Relaxed structures: W(110) on Ta-ended Ta2AlC(0001) (211 MAX structure)

The metal film is strained to fit the substrate, and the learned potential PET-MAD placed it. DFT then relaxed the substrate's upper half and the film's two nearest planes, with the rest of the film rigid.

The substrate's slab alone (10 Al, 10 C and 20 Ta atoms), relaxed in r2SCAN+rVV10:
40
Lattice="0 5.3151 0 -7.6717 -2.6576 0 0 0 32.0311" pbc="T T F"
Al -4.606 -0.884 5.5
Al -6.14 1.773 5.5
Al -3.071 1.773 5.5
Al -0.003 1.773 5.5
Al -1.537 4.431 5.5
Ta -6.143 -1.769 7.719
Ta -4.609 0.889 7.719
Ta -1.54 0.889 7.719
Ta -3.074 3.547 7.719
Ta -0.006 3.547 7.719
C -6.14 0.002 8.976
C -3.072 0.002 8.976
C -0.003 0.002 8.976
C -4.606 2.659 8.976
C -1.537 2.659 8.976
Ta -4.603 -0.886 10.237
Ta -6.137 1.772 10.237
Ta -3.069 1.772 10.237
Ta 0 1.772 10.237
Ta -1.534 4.429 10.237
Al -6.137 -1.772 12.456
Al -4.603 0.886 12.456
Al -1.534 0.886 12.456
Al -3.069 3.543 12.456
Al 0 3.543 12.456
Ta -7.67 -0.886 14.699
Ta -4.601 -0.886 14.699
Ta -6.136 1.771 14.699
Ta -3.067 1.771 14.699
Ta -1.532 4.429 14.699
C -6.135 -0.001 15.964
C -3.067 -0.001 15.964
C -7.67 2.657 15.964
C -4.601 2.657 15.964
C -1.532 2.657 15.964
Ta -6.135 -1.773 17.164
Ta -7.669 0.885 17.164
Ta -4.6 0.885 17.164
Ta -1.532 0.885 17.164
Ta -3.066 3.542 17.164

The strained film alone (24 W atoms), relaxed in r2SCAN+rVV10:
24
Lattice="0 5.3151 0 -7.6717 -2.6576 0 0 0 32.0311" pbc="T T F"
W -6.81 -0.037 19.448
W -4.253 0.849 19.448
W -1.696 1.735 19.448
W -6.81 2.621 19.448
W -4.253 3.507 19.448
W -1.696 4.393 19.448
W -5.539 -0.918 21.647
W -2.982 -0.032 21.647
W -0.425 0.854 21.647
W -5.539 1.74 21.647
W -2.982 2.626 21.647
W -0.425 3.512 21.647
W -6.819 -0.032 23.909
W -4.262 0.854 23.909
W -1.705 1.74 23.909
W -6.82 2.626 23.909
W -4.262 3.511 23.909
W -1.705 4.397 23.909
W -5.541 -0.918 26.145
W -2.984 -0.032 26.145
W -0.426 0.854 26.145
W -5.541 1.74 26.145
W -2.984 2.626 26.145
W -0.426 3.511 26.145
